Relaxed point defects in Ba2SnO4 (I4/mmm)

Each is one defect in a periodic cell, named by the atoms that it adds and removes. Nearby atoms may have rearranged, and its site needn't be the most stable one. Unless it was free, the lattice is the bulk crystal's, which may come from another functional.

N in place of one O atom (Ba18NO35Sn9, charge +1, atomic moments summing to 1.4 μB), relaxed in r2SCAN:
63
Lattice="-6.2381 -6.2381 -6.6568 -6.2381 6.2381 -6.6568 6.2381 -6.2381 -6.6568" pbc="T T T"
O -6.239 -6.195 -17.916
O -4.147 -4.161 -15.376
Ba -2.094 -6.237 -15.265
Ba -10.385 -2.086 -15.265
Ba -6.239 -2.083 -15.257
Ba -2.093 -2.086 -15.264
O -2.072 -8.356 -13.315
O -4.15 -6.243 -13.315
O -0.001 -6.224 -13.313
O -6.239 -4.162 -13.314
Sn -4.154 -4.161 -13.314
O -2.077 -4.161 -13.314
O -8.329 -2.08 -13.314
O -4.149 -2.079 -13.314
O -6.239 -0.009 -13.314
Ba -2.094 -6.236 -11.364
Ba -10.385 -2.086 -11.364
Ba -6.239 -2.083 -11.372
Ba -2.093 -2.085 -11.364
O -0.002 -8.365 -11.259
O -4.147 -4.161 -11.253
O -0.001 -4.16 -11.253
O -8.323 -0.001 -11.248
O -4.155 0 -11.249
O -6.238 -6.194 -8.713
O -2.085 -6.24 -8.723
O 2.084 -6.24 -8.723
Ba -4.093 -4.162 -8.65
Ba 4.091 -4.161 -8.65
O -6.24 -2.126 -8.713
O -2.086 -2.085 -8.724
O 2.083 -2.084 -8.724
O -6.239 2.076 -8.719
O -2.093 2.076 -8.719
Ba -0.001 -4.162 -8.603
Ba -4.147 0.001 -8.608
Ba -0.002 -0.002 -8.6
O -4.168 -6.203 -6.657
Sn -2.077 -6.24 -6.657
Sn 2.075 -6.239 -6.658
O 4.167 -6.202 -6.657
N -6.239 -4.161 -6.657
O -2.073 -4.161 -6.657
O 2.071 -4.161 -6.658
O -4.17 -2.12 -6.658
Sn -2.078 -2.084 -6.658
O -0.002 -2.077 -6.658
Sn 2.075 -2.083 -6.658
Sn -6.24 -2.003 -6.658
O -2.092 -0.006 -6.658
Sn -6.239 2.077 -6.658
O -4.163 2.077 -6.658
Sn -2.086 2.076 -6.658
O -6.239 4.141 -6.659
Sn -6.238 6.158 -6.657
Ba -4.093 -4.161 -4.665
Ba -0.001 -4.162 -4.712
Ba 4.091 -4.16 -4.665
Ba -4.147 0.002 -4.707
Ba -0.001 -0.002 -4.715
O -2.087 -2.083 -4.591
O 2.083 -2.082 -4.592
O -2.094 2.076 -4.596
